Relaxed structures from a DFT study of the aqueous cleavage of the Si-C bond of Si(OH)3-C≡CH (a cluster model of a low-k film, as made or after a plasma) by F⁻; 3 further explicit waters

They can include metastable forms and fragments. Learned potentials proposed many of the starting structures.

The reactants' complex (2 C, 1 F, 10 H, 6 O and 1 Si atoms, charge -1, singlet), relaxed in B3LYP-D4 in a continuum of water:
20
pbc="F F F"
C -0.732 -3.501 2.628
C -0.396 -2.566 1.92
Si 0.077 -1.146 0.866
O -0.621 0.23 1.415
O -0.406 -1.493 -0.65
O 1.698 -1.027 1.032
F -1.059 0.418 -2.175
O 2.787 1.122 -0.146
O -2.406 1.417 -0.211
O 1.122 1.806 -2.178
H -1.028 -4.328 3.254
H -1.343 0.657 0.877
H -0.655 -0.747 -1.285
H 2.802 1.867 0.473
H 2.165 1.401 -0.871
H 0.263 1.294 -2.183
H -3.291 1.021 -0.197
H -1.972 1.069 -1.041
H 2.132 -0.232 0.613
H 0.863 2.739 -2.141

The products' complex (2 C, 1 F, 10 H, 6 O and 1 Si atoms, charge -1, singlet), relaxed in B3LYP-D4 in a continuum of water:
20
pbc="F F F"
C -1.592 -0.163 2.888
C -0.833 -0.166 1.942
Si 0.891 1.179 -1.31
O -0.673 1.574 -1.584
O 1.151 -0.19 -0.572
O 1.512 2.523 -0.574
F 1.596 1.168 -2.788
O -0.476 -2.219 -0.883
O 2.735 -0.323 1.556
O -2.488 -0.394 -1.11
H -2.264 -0.162 3.73
H -1.361 0.879 -1.411
H -0.157 -0.166 1.094
H 2.436 2.481 -0.288
H 0.2 -1.475 -0.794
H -0.267 -2.659 -1.72
H 2.136 -0.263 0.756
H 2.142 -0.205 2.312
H -2.845 -0.277 -0.216
H -1.843 -1.143 -1.026

An intermediate (2 C, 1 F, 10 H, 6 O and 1 Si atoms, charge -1, singlet), relaxed in B3LYP-D4 in a continuum of water:
20
pbc="F F F"
C 1.144 -1.636 1.444
C 0.91 -0.471 1.155
Si 0.594 1.38 0.762
O -0.99 1.269 1.348
O 1.853 1.829 1.786
O 0.892 1.12 -0.886
F 0.306 3.082 0.401
O -1.134 -2.461 -0.835
O 0.385 -0.96 -2.555
O -2.841 -0.382 0.011
H 1.362 -2.659 1.706
H -1.456 2.119 1.333
H 1.985 2.788 1.829
H 0.817 1.927 -1.419
H -0.579 -2.4 -0.039
H -0.598 -1.981 -1.514
H 0.616 -0.223 -1.934
H 1.23 -1.385 -2.767
H -2.193 0.179 0.49
H -2.303 -1.135 -0.319

An intermediate (2 C, 1 F, 10 H, 6 O and 1 Si atoms, charge -1, singlet), relaxed in B3LYP-D4 in a continuum of water:
20
pbc="F F F"
C -2.608 1.627 -0.16
C -1.607 1.014 -0.547
Si 2.017 0.427 0.021
O 1.842 -0.95 0.869
O 2.055 1.691 1.046
O 0.979 0.562 -1.207
F 3.491 0.431 -0.647
O -1.625 -1.821 -1.249
O 0.646 -3.006 -0.337
O -0.395 2.174 2.064
H -3.489 2.158 0.166
H 1.428 -1.736 0.411
H 1.189 1.912 1.484
H -0.036 0.69 -0.972
H -1.573 -0.852 -1.036
H -1.707 -1.854 -2.214
H -0.178 -2.603 -0.719
H 1.154 -3.317 -1.101
H -0.595 1.57 2.796
H -0.986 1.883 1.33

A reactant or product on its own (2 C, 4 H, 3 O and 1 Si atoms, singlet), relaxed in B3LYP-D4 in a continuum of water:
10
pbc="F F F"
C 1.731 1.353 0.964
C 0.851 0.666 0.475
Si -0.462 -0.362 -0.255
O -1.79 0.531 -0.579
O 0.041 -1.044 -1.651
O -0.898 -1.56 0.766
H 2.51 1.961 1.398
H -1.71 1.332 -1.121
H 0.88 -1.531 -1.673
H -1.154 -1.346 1.676

A reactant or product on its own (2 C and 2 H atoms, singlet), relaxed in B3LYP-D4 in a continuum of water:
4
pbc="F F F"
C -0.493 -0.304 -0.176
C 0.493 0.304 0.176
H -1.372 -0.845 -0.489
H 1.372 0.845 0.489
